Relaxed structures: In0.1875Al0.125Ga0.6875As0.375P0.625/Al0.625Ga0.375As0.8125P0.1875 on GaAs(001)

Each layer is strained to the substrate's lattice, and an alloy is one quasirandom cell.

A superlattice of the two layers (Al19As26Ga24In5P22), relaxed in r2SCAN:
96
Lattice="7.9917 0 0 0 7.9917 0 0 0 33.4563" pbc="T T T"
In 3.995 4.009 0.749
Ga 7.987 4.048 0.755
Al 0.006 7.944 0.773
In 3.982 7.979 0.77
P 1.905 4.013 2.193
P 6.082 4.02 2.169
P 1.901 7.976 2.216
P 6.084 7.967 2.172
Ga 5.999 1.999 3.435
Al 2.002 2.003 3.494
Ga 1.97 5.989 3.548
Ga 6.021 5.993 3.515
P 4.035 2.001 4.782
P 4.016 5.991 4.834
As 7.961 2 4.862
P 7.971 5.992 4.88
Ga 4.062 0.015 6.153
Ga 4.063 3.981 6.155
Ga 7.925 4.035 6.213
Ga 7.926 7.952 6.211
As 2 0.069 7.501
As 2 3.928 7.5
P 5.993 4.011 7.586
P 5.994 7.976 7.586
Ga 6.025 2 8.902
Ga 1.955 2 8.966
In 2.007 5.993 9.045
Ga 5.983 5.991 8.954
As 4.005 2 10.264
As 7.971 1.994 10.445
P 4.121 5.992 10.366
As 7.874 5.995 10.54
Al 7.967 0.016 11.936
In 4.023 4.013 11.886
Ga 7.966 3.976 11.935
In 4.032 7.975 11.879
P 1.919 4.002 13.32
P 1.923 7.986 13.303
P 6.08 0.012 13.362
P 6.076 3.984 13.362
Al 2.019 1.99 14.621
Ga 1.967 6.002 14.649
Ga 5.986 2 14.669
Ga 6.031 5.992 14.661
P 4.001 6.001 15.947
As 0.017 1.988 16.04
P 3.995 1.99 15.981
P 0.001 6.005 16.023
Ga 3.996 4.016 17.285
Al 4.038 7.973 17.32
Al 0.003 4.045 17.351
Al 7.954 7.944 17.395
As 2.012 4.011 18.735
As 5.982 4.009 18.728
As 2.015 7.975 18.73
P 5.981 7.972 18.726
Al 2.008 1.994 20.122
Al 5.985 1.952 20.08
Ga 6.017 6.031 20.13
Ga 1.972 5.995 20.168
As 4.006 1.991 21.529
As 7.982 1.992 21.499
As 4.003 6 21.536
P 7.983 6.002 21.504
Ga 4.002 4.002 22.939
Ga 7.984 4.042 22.876
Ga 3.996 7.985 22.949
Al 7.99 7.951 22.883
As 1.982 4.011 24.333
As 6.009 4.011 24.334
As 1.979 7.977 24.332
As 6.012 7.977 24.333
Al 1.995 1.992 25.732
Al 5.995 1.998 25.723
Al 1.961 6.001 25.775
Al 6.028 5.994 25.766
As 7.983 1.989 27.129
P 7.983 6.005 27.123
As 4.002 1.987 27.164
As 4.002 6.004 27.158
Al 7.986 4.043 28.466
Al 7.948 7.948 28.51
Ga 3.998 4.007 28.577
Al 4.041 7.979 28.612
As 1.945 4.004 29.93
As 6.044 4.004 29.939
As 1.951 7.982 29.925
P 6.042 7.978 29.935
Al 1.939 1.995 31.329
Al 6.053 1.951 31.299
Ga 6.085 6.033 31.335
Ga 1.9 5.995 31.358
As 4.001 1.989 32.598
As 3.995 6.003 32.593
As 7.987 1.989 32.826
P 7.987 6.006 32.811
